Relaxed crystal structures

Li3CrCl6 (C2/m), relaxed in r2SCAN+rVV10:
{"group": "C2/m", "cell": {"a": 6.311, "b": 10.749, "c": 6.068, "beta": 111.62}, "sites": [["Cr", "2a", 0, 0, 0], ["Li", "2d", 0, 0.5, 0.5], ["Li", "4h", 0, 0.1581, 0.5], ["Cl", "4i", 0.7679, 0, 0.226], ["Cl", "8j", 0.2323, 0.1545, 0.2526]]}

BaCrCl4 (I4/mcm), relaxed in r2SCAN+rVV10:
{"group": "I4/mcm", "cell": {"a": 7.116, "c": 13.246}, "sites": [["Ba", "4a", 0, 0, 0.25], ["Cr", "4d", 0, 0.5, 0], ["Cl", "16l", 0.1692, 0.6692, 0.1239]]}

Na2CrCl4 (P21/c), relaxed in r2SCAN+rVV10:
{"group": "P2_1/c", "cell": {"a": 3.903, "b": 11.414, "c": 6.883, "beta": 91.97}, "sites": [["Cr", "2a", 0, 0, 0], ["Na", "4e", 0.4844, 0.3188, 0.0943], ["Cl", "4e", 0.44, 0.0479, 0.2425], ["Cl", "4e", -0.0114, 0.1969, 0.8842]]}

SrCrCl4 (I4/mcm), relaxed in r2SCAN+rVV10:
{"group": "I4/mcm", "cell": {"a": 6.86, "c": 12.902}, "sites": [["Sr", "4a", 0, 0, 0.25], ["Cr", "4d", 0, 0.5, 0], ["Cl", "16l", 0.1756, 0.6756, 0.1274]]}

BeCrCl4 (P42/mcm), relaxed in r2SCAN+rVV10:
{"group": "P4_2/mcm", "cell": {"a": 5.041, "c": 11.907}, "sites": [["Cr", "2a", 0, 0, 0], ["Be", "2b", 0, 0, 0.25], ["Cl", "8o", 0.2235, 0.2235, 0.1443]]}

BaCrBr4 (I4/mcm), relaxed in r2SCAN+rVV10:
{"group": "I4/mcm", "cell": {"a": 7.508, "c": 13.934}, "sites": [["Ba", "4a", 0, 0, 0.25], ["Cr", "4d", 0, 0.5, 0], ["Br", "16l", 0.1708, 0.6708, 0.1252]]}

CaCrCl4 (I4/mcm), relaxed in r2SCAN+rVV10:
{"group": "I4/mcm", "cell": {"a": 6.645, "c": 12.644}, "sites": [["Ca", "4a", 0, 0, 0.25], ["Cr", "4d", 0, 0.5, 0], ["Cl", "16l", 0.1807, 0.6807, 0.1303]]}
